Relaxed structures from a DFT study of the gas-phase ligand exchange ScBr3 + AlH(CH3)2 → ScHBr2 + Al(CH3)2Br

They can include metastable forms and fragments. Learned potentials proposed many of the starting structures.

An intermediate (1 Al, 3 Br, 2 C, 7 H and 1 Sc atoms, singlet), relaxed in ωB97X-D3(BJ):
14
pbc="F F F"
Sc 1.6 -1.778 0.931
Br 3.371 -0.83 2.271
Br -0.745 -1.267 1.763
Br 1.876 -3.925 -0.139
Al -0.345 0.293 -0.168
C -0.013 2.038 0.613
H 0.343 2.758 -0.144
H -0.93 2.459 1.058
H 0.749 1.989 1.408
C -1.572 -0.234 -1.575
H -1.34 0.278 -2.525
H -2.613 0.023 -1.314
H -1.536 -1.319 -1.765
H 1.154 -0.486 -0.415

The reactants' complex (1 Al, 3 Br, 2 C, 7 H and 1 Sc atoms, singlet), relaxed in ωB97X-D3(BJ):
14
pbc="F F F"
Sc -1.703 -1.071 0.138
Br -1.192 -2.606 -1.661
Br -0.158 -1.39 2.117
Br -4.033 -0.84 0.761
Al 0.732 0.559 0.836
C 2.209 -0.132 -0.221
H 3.048 -0.46 0.416
H 2.605 0.629 -0.916
H 1.896 -1 -0.826
C -0.887 0.952 -0.418
H -1.881 1.263 -0.034
H -0.405 1.908 -0.683
H -1.016 0.458 -1.407
H 0.784 1.73 1.897
